Relaxed structures: RbWN2F

One point defect at a time was put into RbWN2F: Rb vacancy; W vacancy. The perfect cell has 30 atoms. Its lattice was held, and the atoms relaxed.

RbWN2F (P4/mmm), relaxed in PBE (GPAW):
{"group": "P4/mmm", "cell": {"a": 3.983, "c": 4.397}, "sites": [["F", "1b", 0, 0, 0.5], ["N", "2f", 0, 0.5, 0], ["Rb", "1d", 0.5, 0.5, 0.5], ["W", "1a", 0, 0, 0]]}

A neutral Rb vacancy in RbWN2F (P4/mmm), 30-atom cell, relaxed in PBE (GPAW):
{"group": "C2/m", "cell": {"a": 11.866, "b": 7.966, "c": 9.655, "beta": 113.47}, "sites": [["F", "4g", 0, 0.2504, 0], ["F", "8j", 0.1651, 0.2532, 0.664], ["N", "4e", 0.25, 0.25, 0], ["N", "4i", 0.0837, 0.5, 0.8292], ["N", "4i", 0.0848, 0, 0.8284], ["N", "4i", 0.2492, 0, 0.5021], ["N", "8j", 0.0841, 0.2505, 0.3322], ["Rb", "2c", 0, 0, 0.5], ["Rb", "4i", 0.1644, 0.5, 0.1653], ["Rb", "4i", 0.1653, 0, 0.1656], ["W", "4f", 0.25, 0.25, 0.5], ["W", "8j", 0.0843, 0.252, 0.8269]]}
